Relaxed crystal structures

FeRhAs4 (P2/m), relaxed in r2SCAN:
{"group": "P2/m", "cell": {"a": 5.275, "b": 3.066, "c": 6.057, "beta": 89.9}, "sites": [["Fe", "1a", 0, 0, 0], ["Rh", "1h", 0.5, 0.5, 0.5], ["As", "2m", 0.1677, 0, 0.6419], ["As", "2n", 0.3133, 0.5, 0.1257]]}

Fe2RhGe (F-43m), relaxed in r2SCAN:
{"group": "F-43m", "cell": {"a": 5.879}, "sites": [["Ge", "4a", 0, 0, 0], ["Fe", "4b", 0.5, 0.5, 0.5], ["Fe", "4c", 0.25, 0.25, 0.25], ["Rh", "4d", 0.75, 0.75, 0.75]]}

Fe2RhGe (F-43m), relaxed in PBE:
{"group": "F-43m", "cell": {"a": 5.905}, "sites": [["Ge", "4a", 0, 0, 0], ["Fe", "4b", 0.5, 0.5, 0.5], ["Fe", "4c", 0.25, 0.25, 0.25], ["Rh", "4d", 0.75, 0.75, 0.75]]}

Fe2RhSi (F-43m), relaxed in r2SCAN:
{"group": "F-43m", "cell": {"a": 5.769}, "sites": [["Si", "4a", 0, 0, 0], ["Fe", "4b", 0.5, 0.5, 0.5], ["Fe", "4c", 0.25, 0.25, 0.25], ["Rh", "4d", 0.75, 0.75, 0.75]]}

Fe5RhSi2 (P-4m2), relaxed in r2SCAN:
{"group": "P-4m2", "cell": {"a": 4.055, "c": 5.642}, "sites": [["Rh", "1a", 0, 0, 0], ["Fe", "1b", 0.5, 0.5, 0], ["Fe", "1c", 0.5, 0.5, 0.5], ["Fe", "1d", 0, 0, 0.5], ["Si", "2g", 0, 0.5, 0.2525], ["Fe", "2g", 0, 0.5, 0.7348]]}

Fe2RhSi (F-43m), relaxed in PBE:
{"group": "F-43m", "cell": {"a": 5.799}, "sites": [["Si", "4a", 0, 0, 0], ["Fe", "4b", 0.5, 0.5, 0.5], ["Fe", "4c", 0.25, 0.25, 0.25], ["Rh", "4d", 0.75, 0.75, 0.75]]}

Fe7Rh (Im-3m), relaxed in r2SCAN:
{"group": "Im-3m", "cell": {"a": 5.794}, "sites": [["Rh", "2a", 0, 0, 0], ["Fe", "6b", 0, 0.5, 0.5], ["Fe", "8c", 0.25, 0.25, 0.25]]}

Fe3Rh3Si2 (P-4m2), relaxed in r2SCAN:
{"group": "P-4m2", "cell": {"a": 4.138, "c": 5.867}, "sites": [["Fe", "1a", 0, 0, 0], ["Rh", "1b", 0.5, 0.5, 0], ["Rh", "1c", 0.5, 0.5, 0.5], ["Rh", "1d", 0, 0, 0.5], ["Si", "2g", 0, 0.5, 0.2476], ["Fe", "2g", 0, 0.5, 0.7642]]}

Fe2RhSi (P42/mmc), relaxed in r2SCAN:
{"group": "P4_2/mmc", "cell": {"a": 4.154, "c": 5.62}, "sites": [["Si", "2c", 0, 0.5, 0], ["Fe", "2d", 0, 0.5, 0.5], ["Fe", "2e", 0, 0, 0.25], ["Rh", "2f", 0.5, 0.5, 0.25]]}

Fe2RhSi (P4/nmm), relaxed in r2SCAN:
{"group": "P4/nmm", "origin": 1, "cell": {"a": 4.032, "c": 5.864}, "sites": [["Fe", "2a", 0, 0, 0], ["Rh", "2b", 0, 0, 0.5], ["Si", "2c", 0, 0.5, 0.2411], ["Fe", "2c", 0, 0.5, 0.778]]}

Fe2RhSi (R-3m), relaxed in r2SCAN:
{"group": "R-3m", "cell": {"a": 4.074, "c": 20.053}, "sites": [["Si", "3a", 0, 0, 0], ["Si", "3b", 0, 0, 0.5], ["Fe", "6c", 0, 0, 0.1247], ["Fe", "6c", 0, 0, 0.2426], ["Rh", "6c", 0, 0, 0.3742]]}
